Relaxed structures from a DFT study of a vacancy of Se beside a vacancy of Se across the layer in free-standing monolayer GeSe (puckered)

They can include metastable forms and reference structures, such as a clean host or a free molecule. Learned potentials proposed many of the starting structures, and made any amorphous part.

A slab (Ge50Se48, charge +2), relaxed in r2SCAN+rVV10:
98
Lattice="18.8253 0 0 0 23.1651 0 0 0 19" pbc="T T F"
Ge 3.669 0.02 8.009
Ge 18.8 18.4 8.078
Ge 3.759 18.46 8.132
Ge 15.082 18.512 8.118
Ge 7.45 0.134 8.169
Ge 11.283 0.158 8.244
Ge 7.547 9.122 8.245
Ge 3.684 9.201 8.245
Ge 3.783 13.812 8.163
Ge 7.563 13.785 8.157
Ge 11.279 13.771 8.167
Ge 15.01 13.826 8.195
Ge 18.802 13.83 8.185
Ge 7.515 18.588 8.152
Ge 11.298 18.633 8.164
Se 1.871 21.337 8.158
Ge 15.08 0.268 8.33
Se 5.529 3.151 8.259
Ge 11.327 4.641 8.329
Ge 7.583 4.726 8.281
Ge 3.859 5.075 8.299
Se 5.545 7.347 8.318
Ge 11.375 9.115 8.287
Ge 15.095 9.133 8.296
Ge 18.765 9.26 8.328
Se 1.877 12.101 8.346
Se 5.673 12.076 8.349
Se 1.881 16.716 8.271
Se 16.901 16.713 8.289
Se 5.67 16.796 8.296
Se 9.422 16.902 8.335
Se 13.163 16.871 8.337
Se 5.556 21.544 8.312
Se 9.368 21.603 8.325
Se 13.257 21.643 8.341
Se 9.407 2.93 8.388
Se 13.277 2.917 8.428
Ge 15.181 4.642 8.401
Se 9.441 7.414 8.396
Se 9.415 12.007 8.356
Se 13.155 12.062 8.388
Se 16.903 12.119 8.377
Se 17.063 21.716 8.351
Ge 0.204 23.078 8.385
Se 17.212 2.836 8.458
Se 13.253 7.344 8.483
Se 16.979 7.431 8.513
Se 1.792 7.523 8.517
Ge 0.669 3.932 8.825
Ge 0.958 1.634 9.981
Se 3.288 0.798 10.426
Se 18.821 19.055 10.539
Se 7.314 0.721 10.618
Se 3.789 14.445 10.612
Se 18.814 14.44 10.64
Se 7.562 14.47 10.594
Se 11.272 14.477 10.602
Se 15.009 14.468 10.646
Se 3.736 19.088 10.597
Se 7.483 19.236 10.608
Se 15.123 19.231 10.57
Se 11.304 19.288 10.612
Se 11.272 0.649 10.724
Ge 5.385 2.482 10.677
Se 7.496 9.675 10.68
Se 11.305 9.715 10.732
Se 3.77 9.82 10.688
Se 15.061 9.801 10.735
Ge 1.89 16.157 10.748
Ge 1.859 20.774 10.691
Se 15.175 0.686 10.822
Ge 17.14 2.256 10.841
Ge 9.308 2.358 10.845
Se 11.305 5.134 10.808
Se 3.674 5.194 10.77
Se 7.493 5.171 10.77
Ge 5.618 6.913 10.837
Se 18.801 9.891 10.763
Ge 9.403 11.421 10.817
Ge 5.669 11.512 10.81
Ge 1.894 11.591 10.821
Ge 5.671 16.181 10.753
Ge 9.412 16.223 10.778
Ge 13.143 16.208 10.789
Ge 16.918 16.168 10.764
Ge 17.044 20.837 10.83
Ge 5.565 20.899 10.77
Ge 9.372 20.983 10.776
Ge 13.217 20.974 10.78
Ge 13.156 2.387 10.896
Se 15.159 5.071 10.87
Se 0.079 5.155 10.941
Ge 9.422 6.898 10.885
Ge 13.167 11.508 10.856
Ge 16.897 11.598 10.855
Ge 13.231 6.829 10.955
Ge 17.004 6.863 10.961
Ge 1.85 6.991 10.991

A slab (Ge50Se48, charge +2), relaxed in rev-vdW-DF2:
98
Lattice="19.7983 0 0 0 21.4263 0 0 0 19" pbc="T T F"
Ge 3.872 0.004 7.915
Se 1.985 19.504 8.002
Se 5.896 2.747 8.075
Ge 7.891 0.139 8.188
Se 9.905 2.606 8.222
Ge 7.965 4.401 8.239
Ge 4.135 4.69 8.239
Se 5.843 6.807 8.177
Se 5.985 11.137 8.227
Se 1.993 15.359 8.195
Se 5.989 15.383 8.215
Se 17.766 15.36 8.228
Ge 3.997 17.09 8.225
Ge 19.786 17.075 8.203
Ge 7.933 17.227 8.217
Se 5.841 19.796 8.158
Se 9.874 19.809 8.182
Ge 11.885 0.139 8.275
Se 13.934 2.635 8.295
Ge 11.902 4.36 8.329
Se 1.909 6.925 8.345
Se 9.93 6.859 8.252
Ge 7.99 8.631 8.317
Ge 3.859 8.665 8.285
Se 9.934 11.024 8.264
Se 1.971 11.133 8.263
Se 13.844 11.097 8.307
Se 17.785 11.143 8.315
Ge 11.903 12.835 8.275
Ge 3.973 12.883 8.275
Ge 7.957 12.86 8.261
Ge 15.822 12.894 8.332
Ge 19.769 12.893 8.309
Se 9.917 15.522 8.252
Se 13.86 15.502 8.277
Ge 15.839 17.191 8.254
Ge 11.875 17.29 8.267
Se 13.949 19.86 8.262
Se 17.972 19.89 8.261
Ge 15.834 0.267 8.378
Se 13.958 6.739 8.355
Se 17.883 6.806 8.424
Ge 11.957 8.571 8.368
Ge 15.933 8.553 8.369
Ge 19.773 8.678 8.406
Ge 0.222 21.223 8.372
Se 18.057 2.583 8.482
Ge 15.965 4.4 8.457
Ge 0.556 3.734 8.853
Ge 1.057 1.41 10.077
Se 3.492 0.658 10.367
Ge 5.71 2.326 10.556
Ge 1.99 19.265 10.6
Se 7.772 0.516 10.693
Ge 9.79 2.207 10.74
Ge 5.893 6.478 10.742
Ge 5.941 10.785 10.75
Ge 2.001 15.023 10.734
Ge 5.985 15.03 10.742
Se 0.013 17.504 10.722
Se 3.951 17.537 10.74
Se 7.843 17.698 10.729
Ge 5.876 19.4 10.692
Ge 9.851 19.464 10.707
Se 11.839 0.464 10.802
Ge 13.773 2.255 10.819
Se 3.913 4.726 10.758
Se 7.856 4.695 10.777
Ge 9.85 6.475 10.781
Se 7.91 8.936 10.819
Se 3.985 9.05 10.808
Ge 9.913 10.676 10.794
Ge 13.888 10.736 10.833
Ge 1.995 10.817 10.796
Ge 17.802 10.797 10.849
Se -0.002 13.29 10.826
Se 4.007 13.273 10.797
Se 7.982 13.283 10.774
Se 11.859 13.307 10.782
Ge 17.802 15.045 10.763
Ge 9.91 15.079 10.769
Ge 13.83 15.071 10.8
Se 11.865 17.712 10.777
Se 15.915 17.67 10.771
Ge 17.91 19.331 10.809
Ge 13.848 19.437 10.774
Se 15.839 0.567 10.904
Se 11.858 4.713 10.861
Ge 13.809 6.453 10.855
Ge 17.919 6.502 10.939
Ge 1.996 6.591 10.865
Se 11.906 8.907 10.892
Se 15.849 9.003 10.882
Se 0.006 9.059 10.927
Se 15.782 13.307 10.853
Ge 17.638 2.421 10.954
Se 15.959 4.611 11.01
Se 0.094 4.808 11.085

A slab (Ge50Se48, charge +1, net moment 1 μB), relaxed in r2SCAN+rVV10:
98
Lattice="18.8253 0 0 0 23.1651 0 0 0 19" pbc="T T F"
Ge 0.189 23.046 7.899
Ge 18.797 18.401 8.108
Se 1.89 21.252 8.101
Ge 3.623 23.151 8.139
Ge 7.436 0.146 8.205
Ge 11.307 0.158 8.216
Ge 15.172 0.163 8.223
Ge 3.796 13.842 8.228
Ge 7.582 13.81 8.228
Ge 11.304 13.783 8.225
Ge 15.01 13.815 8.236
Ge 18.805 13.851 8.24
Ge 3.781 18.458 8.171
Ge 15.075 18.526 8.158
Ge 7.523 18.579 8.201
Ge 11.3 18.625 8.195
Se 9.34 2.914 8.344
Se 5.313 2.983 8.33
Ge 7.367 4.608 8.261
Ge 11.297 4.62 8.302
Ge 3.372 4.809 8.302
Ge 7.532 9.149 8.267
Ge 11.334 9.062 8.281
Ge 15.115 9.098 8.313
Ge 3.723 9.224 8.324
Se 1.896 16.717 8.303
Se 16.887 16.709 8.309
Se 5.559 21.54 8.332
Se 9.375 21.617 8.322
Se 13.262 21.621 8.314
Se 17.058 21.576 8.347
Se 13.308 2.943 8.374
Se 17.41 2.961 8.437
Ge 15.248 4.659 8.382
Se 9.404 7.369 8.408
Se 5.598 7.452 8.404
Ge 18.811 9.231 8.353
Se 9.439 12.044 8.412
Se 13.162 12.044 8.429
Se 1.886 12.134 8.4
Se 5.686 12.101 8.395
Se 16.915 12.118 8.413
Se 5.691 16.782 8.368
Se 9.428 16.889 8.378
Se 13.161 16.869 8.372
Se 13.254 7.318 8.45
Se 17.02 7.403 8.525
Se 1.847 7.509 8.623
Ge 0.937 3.666 9.163
Ge 0.85 1.294 9.957
Se 3.234 0.618 10.588
Se 18.809 19.016 10.551
Se 3.729 19.121 10.621
Se 15.106 19.227 10.602
Se 7.501 19.256 10.639
Se 11.309 19.305 10.627
Ge 1.813 20.795 10.601
Se 7.326 0.694 10.657
Se 11.304 0.673 10.683
Se 15.239 0.675 10.698
Ge 5.295 2.36 10.744
Se 7.439 5.098 10.735
Se 3.671 5.207 10.743
Se 7.532 9.736 10.718
Se 11.309 9.665 10.725
Se 15.075 9.753 10.749
Se 3.796 14.46 10.675
Se 7.579 14.471 10.669
Se 11.292 14.49 10.656
Se 15.01 14.466 10.676
Se 18.809 14.467 10.685
Ge 17.245 2.234 10.815
Ge 9.311 2.361 10.8
Ge 13.24 2.372 10.824
Se 11.3 5.09 10.781
Se 15.18 5.066 10.846
Se 3.787 9.868 10.758
Se 18.819 9.885 10.778
Ge 1.892 16.185 10.778
Ge 5.686 16.189 10.819
Ge 9.431 16.23 10.821
Ge 13.159 16.222 10.82
Ge 16.905 16.19 10.78
Ge 17.05 20.843 10.792
Ge 5.567 20.917 10.782
Ge 9.386 21.01 10.77
Ge 13.231 20.992 10.76
Ge 9.377 6.815 10.871
Ge 13.222 6.803 10.917
Ge 5.621 6.895 10.857
Ge 9.445 11.43 10.862
Ge 13.163 11.444 10.88
Ge 1.896 11.614 10.867
Ge 5.702 11.551 10.856
Ge 16.901 11.569 10.876
Se 0.158 5.115 11.041
Ge 17.049 6.81 10.963
Ge 1.891 6.981 11.101

A slab (Ge50Se48, charge +1, net moment 1 μB), relaxed in rev-vdW-DF2:
98
Lattice="19.7983 0 0 0 21.4263 0 0 0 19" pbc="T T F"
Ge 0.115 21.204 7.86
Se 1.982 19.48 8.038
Ge 3.815 0.012 8.126
Se 5.884 2.726 8.282
Se 2.008 15.338 8.315
Se 17.754 15.334 8.338
Ge 19.784 17.055 8.309
Se 17.896 19.7 8.343
Se 5.825 19.818 8.334
Ge 7.886 0.147 8.394
Ge 15.911 0.105 8.439
Se 9.917 2.579 8.402
Se 13.961 2.598 8.432
Ge 4.129 4.664 8.449
Se 5.847 6.777 8.374
Se 9.9 11.028 8.448
Se 1.984 11.126 8.426
Se 5.98 11.112 8.432
Se 5.989 15.39 8.397
Se 9.886 15.516 8.445
Se 13.818 15.456 8.439
Ge 3.992 17.1 8.356
Ge 7.914 17.239 8.415
Ge 15.817 17.162 8.412
Se 9.877 19.81 8.357
Se 13.936 19.791 8.39
Ge 11.907 0.117 8.451
Se 18.07 2.587 8.46
Ge 11.944 4.323 8.518
Ge 7.97 4.368 8.459
Se 9.934 6.827 8.464
Se 13.941 6.753 8.516
Se 17.862 6.842 8.541
Se 1.911 6.913 8.508
Ge 3.866 8.639 8.485
Ge 8.006 8.599 8.526
Ge 15.907 8.569 8.52
Se 13.818 11.11 8.468
Se 17.784 11.137 8.461
Ge 11.872 12.844 8.471
Ge 3.984 12.875 8.455
Ge 7.94 12.85 8.463
Ge 15.811 12.893 8.499
Ge 19.778 12.885 8.462
Ge 11.858 17.269 8.458
Ge 15.953 4.381 8.574
Ge 11.958 8.555 8.551
Ge 19.772 8.675 8.563
Ge 0.574 3.705 8.874
Ge 0.829 1.288 9.842
Se 3.344 0.642 10.556
Ge 1.929 19.316 10.599
Ge 5.596 2.237 10.743
Se 0.013 17.461 10.81
Se 7.775 0.503 10.893
Ge 18.123 2.06 10.888
Ge 9.836 2.177 10.914
Ge 13.948 2.183 10.944
Ge 5.917 6.451 10.935
Ge 5.94 10.749 10.95
Ge 1.996 15.038 10.854
Ge 5.966 15.04 10.919
Ge 17.808 15.052 10.874
Se 3.894 17.599 10.863
Se 15.9 17.613 10.929
Se 7.827 17.719 10.92
Ge 17.902 19.286 10.868
Ge 5.847 19.428 10.855
Ge 13.881 19.415 10.909
Ge 9.854 19.473 10.88
Se 11.905 0.449 10.969
Se 15.987 0.46 10.959
Se 11.906 4.65 11.042
Se 3.918 4.709 10.962
Se 7.879 4.664 10.99
Ge 9.909 6.412 10.99
Ge 13.93 6.376 11.035
Ge 1.949 6.531 11.018
Se 7.902 8.907 11.021
Se 3.97 9.022 11.004
Se 15.837 9.004 11.036
Ge 9.917 10.665 10.976
Ge 13.873 10.738 10.991
Ge 1.99 10.804 10.959
Ge 17.798 10.791 10.991
Se -0.001 13.291 10.971
Se 3.998 13.276 10.97
Se 7.954 13.293 10.974
Se 11.829 13.291 10.978
Se 15.784 13.303 11.015
Ge 9.887 15.078 10.957
Ge 13.817 15.056 10.956
Se 11.865 17.706 10.96
Se 15.948 4.618 11.089
Se 0.041 4.74 11.14
Ge 17.894 6.462 11.05
Se 11.893 8.925 11.062
Se 0 9.054 11.083

A slab (Ge50Se48), relaxed in rev-vdW-DF2:
98
Lattice="19.7983 0 0 0 21.4263 0 0 0 19" pbc="T T F"
Ge 0.118 21.282 7.694
Se 2.03 19.535 7.964
Se 17.871 19.727 8.045
Se 17.81 15.354 8.14
Ge 0.017 17.113 8.132
Se 5.915 19.748 8.108
Se 9.923 19.792 8.138
Se 13.95 19.826 8.144
Ge 3.952 0.048 8.214
Ge 7.877 0.13 8.247
Ge 15.91 0.143 8.207
Se 2.019 15.375 8.15
Se 5.986 15.409 8.204
Se 9.943 15.449 8.171
Se 13.89 15.414 8.171
Ge 15.864 17.15 8.168
Ge 3.987 17.163 8.222
Ge 7.942 17.223 8.231
Ge 11.902 17.205 8.186
Ge 11.878 0.12 8.257
Se 5.78 2.583 8.278
Se 9.864 2.589 8.271
Se 13.883 2.707 8.334
Se 13.977 6.721 8.323
Se 9.871 6.834 8.321
Se 2.013 11.132 8.307
Se 5.978 11.129 8.268
Se 9.936 11.051 8.251
Se 13.864 11.079 8.278
Se 17.852 11.081 8.281
Ge 11.899 12.848 8.274
Ge 15.843 12.842 8.286
Ge 0.022 12.87 8.299
Ge 3.983 12.896 8.31
Ge 7.945 12.866 8.279
Ge 7.745 4.269 8.353
Ge 11.802 4.372 8.398
Se 5.877 6.784 8.372
Ge 15.961 8.541 8.397
Ge 3.915 8.554 8.421
Ge 7.832 8.567 8.366
Ge 11.81 8.567 8.384
Ge 3.344 4.303 8.545
Ge 15.711 4.549 8.544
Se 1.984 6.787 8.55
Se 17.921 6.803 8.49
Ge 19.796 8.612 8.504
Se 18.456 2.586 8.61
Ge 1.033 3.108 9.594
Ge 0.034 0.865 10.12
Ge 1.942 19.354 10.474
Se -0.001 17.524 10.634
Ge 17.887 19.368 10.568
Se 3.876 0.298 10.696
Se 15.899 0.448 10.74
Ge 1.988 15.082 10.683
Ge 5.996 15.082 10.72
Ge 9.929 15.114 10.693
Ge 13.863 15.059 10.695
Ge 17.822 15.065 10.67
Se 3.899 17.63 10.736
Se 7.916 17.643 10.713
Se 11.939 17.627 10.687
Se 15.929 17.634 10.677
Ge 9.879 19.371 10.653
Ge 13.898 19.385 10.653
Ge 5.826 19.498 10.654
Se 7.9 0.382 10.777
Se 11.912 0.429 10.787
Ge 5.772 2.051 10.754
Ge 9.859 2.16 10.771
Ge 13.873 2.18 10.827
Ge 9.816 6.428 10.848
Ge 9.887 10.718 10.778
Ge 13.87 10.741 10.795
Ge 2.023 10.826 10.838
Ge 5.958 10.813 10.798
Ge 17.82 10.788 10.818
Se 0.014 13.314 10.8
Se 4.01 13.334 10.818
Se 7.988 13.314 10.783
Se 11.892 13.318 10.773
Se 15.838 13.282 10.788
Se 7.868 4.647 10.876
Se 11.844 4.71 10.921
Ge 5.884 6.393 10.878
Ge 13.819 6.493 10.876
Se 11.89 8.942 10.875
Se 7.909 8.99 10.874
Se 15.857 8.997 10.901
Se 4.008 9.078 10.916
Se 3.871 4.67 10.965
Ge 17.894 6.441 10.997
Se 0.036 9.062 10.991
Ge 17.806 2.223 11.051
Se 15.837 4.76 11.05
Ge 1.996 6.52 11.112
Se 0.128 4.749 11.306

A slab (Ge50Se48, charge -1, net moment 1 μB), relaxed in r2SCAN+rVV10:
98
Lattice="18.8253 0 0 0 23.1651 0 0 0 19" pbc="T T F"
Ge 0.047 23.041 7.738
Ge 18.822 18.444 8.087
Se 16.956 21.456 8.137
Ge 15.048 13.832 8.241
Ge 18.816 13.822 8.239
Ge 3.75 18.433 8.158
Ge 7.495 18.461 8.189
Ge 11.267 18.576 8.243
Ge 15.062 18.586 8.191
Se 1.876 21.359 8.217
Ge 3.698 23.153 8.164
Ge 15.036 0.054 8.324
Ge 15.114 9.074 8.345
Ge 3.786 13.808 8.261
Ge 7.566 13.842 8.296
Ge 11.342 13.852 8.275
Se 1.88 16.693 8.274
Se 5.624 16.707 8.345
Se 9.395 16.762 8.334
Se 16.899 16.774 8.291
Se 5.583 21.421 8.284
Se 9.315 21.406 8.331
Se 13.108 21.408 8.259
Ge 11.221 23.125 8.253
Ge 7.46 23.157 8.282
Se 17.068 2.592 8.391
Ge 0.516 3.739 8.382
Ge 0.044 9.147 8.363
Ge 11.366 9.075 8.385
Ge 3.796 9.219 8.418
Ge 7.581 9.153 8.398
Se 1.881 12.097 8.424
Se 9.469 12.125 8.444
Se 16.929 12.105 8.412
Se 13.185 16.867 8.356
Ge 15.207 4.374 8.471
Ge 11.327 4.521 8.477
Ge 7.444 4.645 8.539
Se 17.009 7.376 8.504
Se 5.688 12.094 8.454
Se 13.19 12.092 8.454
Se 13.213 2.77 8.557
Se 9.34 2.889 8.569
Se 13.248 7.334 8.567
Se 9.452 7.398 8.602
Se 1.954 7.481 8.61
Se 5.667 7.474 8.622
Se 5.504 2.957 8.681
Ge 3.378 4.314 9.053
Ge 18.662 1.302 9.877
Se 18.814 19.055 10.508
Se 3.543 0.518 10.599
Ge 1.932 2.62 10.623
Se 0.167 4.983 10.611
Se 3.7 19.082 10.603
Se 7.446 19.081 10.626
Se 15.131 19.269 10.624
Ge 17.044 20.952 10.595
Se 11.209 0.42 10.736
Se 3.753 14.445 10.695
Se 7.555 14.477 10.728
Se 11.326 14.541 10.702
Se 15.051 14.51 10.666
Se 18.799 14.483 10.668
Ge 1.87 16.197 10.745
Se 11.273 19.125 10.664
Ge 1.812 20.808 10.67
Ge 5.574 20.816 10.733
Ge 13.231 21.019 10.733
Se 15.057 0.275 10.777
Se 7.439 0.441 10.766
Se 11.353 9.782 10.802
Se 15.107 9.769 10.771
Se 3.782 9.871 10.849
Se 7.6 9.87 10.823
Se 18.818 9.853 10.785
Ge 5.64 16.178 10.807
Ge 16.929 16.237 10.752
Ge 9.425 16.26 10.791
Ge 13.199 16.277 10.799
Ge 9.37 20.793 10.785
Se 15.175 4.989 10.893
Se 11.355 5.072 10.932
Ge 17.094 6.678 10.911
Ge 13.234 11.502 10.905
Ge 1.869 11.587 10.892
Ge 5.694 11.592 10.919
Ge 9.502 11.563 10.899
Ge 16.933 11.557 10.873
Ge 13.258 1.987 10.983
Ge 5.497 2.101 11.029
Ge 9.35 2.154 10.974
Se 7.538 5.195 10.992
Ge 13.297 6.746 11.026
Ge 9.492 6.839 11.069
Ge 1.806 6.909 11.067
Ge 5.764 7.075 11.107
Se 3.856 5.428 11.262

A slab (Ge50Se48, charge -1, net moment 1 μB), relaxed in rev-vdW-DF2:
98
Lattice="19.7983 0 0 0 21.4263 0 0 0 19" pbc="T T F"
Ge 0.027 21.282 7.722
Se 17.827 19.683 8.021
Se 1.99 19.619 8.132
Se 1.991 15.357 8.17
Se 9.879 15.434 8.234
Se 17.776 15.39 8.164
Ge 19.789 17.109 8.165
Se 13.814 19.725 8.203
Se 5.874 19.765 8.223
Ge 3.907 0.066 8.331
Ge 15.857 0.1 8.341
Se 1.973 11.103 8.288
Se 5.986 11.125 8.319
Se 9.938 11.127 8.327
Se 13.845 11.088 8.324
Se 17.796 11.097 8.281
Ge 3.988 12.853 8.339
Ge 11.896 12.878 8.348
Ge 15.818 12.855 8.318
Ge 19.784 12.851 8.302
Se 5.918 15.384 8.253
Se 13.856 15.482 8.265
Ge 3.951 17.133 8.263
Ge 7.904 17.165 8.302
Ge 15.83 17.211 8.26
Se 9.823 19.756 8.269
Ge 7.873 0.106 8.401
Ge 11.842 0.056 8.373
Se 9.842 2.594 8.411
Se 13.904 2.55 8.409
Se 13.896 6.734 8.41
Se 9.892 6.77 8.438
Se 17.86 6.77 8.383
Ge 0.057 8.548 8.433
Ge 7.899 8.548 8.44
Ge 11.907 8.502 8.427
Ge 15.896 8.502 8.39
Ge 7.972 12.91 8.371
Ge 11.889 17.271 8.353
Se 17.91 2.359 8.469
Se 5.763 2.646 8.543
Ge 0.43 3.493 8.5
Ge 15.988 4.194 8.547
Ge 11.891 4.298 8.504
Se 2.054 6.839 8.5
Se 5.928 6.806 8.491
Ge 3.969 8.606 8.461
Ge 7.81 4.355 8.569
Ge 3.517 3.988 8.982
Ge 19.552 1.07 9.998
Ge 17.925 19.409 10.549
Ge 1.918 19.302 10.64
Ge 1.899 2.408 10.689
Ge 1.961 15.044 10.699
Ge 17.808 15.072 10.691
Se 19.788 17.49 10.665
Ge 5.865 19.368 10.74
Ge 14.021 19.534 10.739
Se 3.804 0.344 10.836
Se 0.131 4.638 10.792
Ge 13.886 10.717 10.838
Ge 1.983 10.802 10.819
Ge 5.982 10.826 10.843
Ge 9.946 10.766 10.844
Ge 17.813 10.761 10.805
Se 3.949 13.279 10.845
Se 15.82 13.31 10.819
Se 19.771 13.298 10.805
Ge 5.957 15.031 10.775
Ge 13.867 15.097 10.775
Ge 9.952 15.154 10.757
Se 3.881 17.583 10.786
Se 7.832 17.574 10.807
Se 11.831 17.568 10.84
Se 15.961 17.692 10.767
Ge 9.886 19.291 10.785
Se 15.81 0.226 10.853
Se 7.851 0.384 10.929
Se 11.839 0.358 10.904
Ge 13.927 2.01 10.903
Ge 9.868 2.152 10.9
Ge 13.927 6.388 10.936
Ge 17.895 6.365 10.867
Se 11.907 8.971 10.922
Se 15.865 8.957 10.901
Se 19.789 9.04 10.926
Se 7.963 9.05 10.939
Se 7.948 13.322 10.872
Se 11.902 13.351 10.854
Ge 5.809 2.059 11.004
Se 11.896 4.643 11.015
Se 15.9 4.642 11.016
Ge 9.923 6.409 10.963
Ge 1.957 6.514 11.019
Ge 5.984 6.564 11.016
Se 3.983 9.079 10.957
Se 7.907 4.696 11.078
Se 4.017 4.894 11.278

A slab (Ge50Se48, charge -2), relaxed in rev-vdW-DF2:
98
Lattice="19.7983 0 0 0 21.4263 0 0 0 19" pbc="T T F"
Se 17.852 19.716 7.868
Se 2.005 19.643 8.036
Ge 0.038 21.418 8.002
Se 1.987 15.37 8.082
Se 9.884 15.405 8.111
Se 17.792 15.408 8.055
Se 13.874 15.494 8.136
Ge 0.002 17.126 8.06
Se 5.909 19.699 8.102
Se 13.789 19.67 8.076
Ge 3.954 0.034 8.216
Ge 11.855 0 8.242
Ge 15.936 0.132 8.218
Se 1.967 11.103 8.183
Se 5.975 11.128 8.212
Se 9.934 11.138 8.218
Se 13.856 11.096 8.206
Se 17.797 11.108 8.171
Ge 3.982 12.852 8.247
Ge 11.9 12.894 8.247
Ge 15.824 12.864 8.211
Ge 19.785 12.861 8.208
Se 5.898 15.392 8.153
Ge 7.91 17.141 8.209
Ge 3.939 17.166 8.222
Ge 11.922 17.284 8.247
Ge 15.85 17.251 8.18
Se 9.821 19.711 8.15
Ge 7.878 0.062 8.28
Se 17.847 2.256 8.331
Se 13.876 2.52 8.264
Se 9.844 2.584 8.277
Se 13.895 6.735 8.284
Se 17.866 6.75 8.264
Se 9.887 6.773 8.312
Ge 0.057 8.535 8.322
Ge 7.885 8.544 8.332
Ge 11.91 8.501 8.31
Ge 15.909 8.484 8.272
Ge 7.973 12.929 8.277
Se 5.769 2.606 8.396
Ge 16.011 4.116 8.383
Ge 7.797 4.326 8.436
Ge 11.891 4.282 8.37
Se 2.036 6.835 8.39
Se 5.922 6.8 8.377
Ge 3.953 8.595 8.357
Ge 0.519 3.259 8.536
Ge 3.442 3.875 8.856
Ge 19.256 1.174 10.351
Ge 17.999 19.507 10.368
Ge 1.881 19.372 10.513
Ge 1.961 15.051 10.606
Ge 9.966 15.149 10.632
Ge 13.89 15.134 10.648
Ge 17.81 15.09 10.578
Se 19.785 17.538 10.551
Ge 5.869 19.321 10.632
Ge 14.038 19.506 10.607
Se 15.789 0.203 10.728
Se 3.89 0.291 10.714
Ge 1.954 2.251 10.675
Se 0.137 4.607 10.709
Ge 17.924 6.306 10.743
Ge 13.89 10.714 10.716
Ge 1.977 10.789 10.711
Ge 5.981 10.823 10.731
Ge 9.945 10.772 10.731
Ge 17.811 10.754 10.692
Se 15.831 13.33 10.709
Se 19.77 13.299 10.708
Se 11.925 13.356 10.745
Ge 5.945 15.039 10.672
Se 7.848 17.531 10.717
Se 11.828 17.533 10.742
Se 3.891 17.577 10.739
Se 15.97 17.69 10.672
Ge 9.889 19.259 10.667
Se 11.831 0.336 10.773
Se 7.88 0.365 10.804
Ge 13.912 1.995 10.756
Ge 9.88 2.13 10.765
Ge 9.919 6.395 10.829
Ge 13.959 6.354 10.802
Se 7.96 9.049 10.828
Se 11.907 8.972 10.801
Se 15.862 8.952 10.777
Se 19.777 9.035 10.816
Se 3.93 13.281 10.754
Se 7.939 13.316 10.774
Ge 5.845 2.045 10.851
Se 11.9 4.637 10.881
Se 15.913 4.596 10.86
Se 7.9 4.684 10.943
Ge 1.945 6.478 10.905
Ge 5.95 6.526 10.895
Se 3.979 9.072 10.851
Se 3.983 4.85 11.132
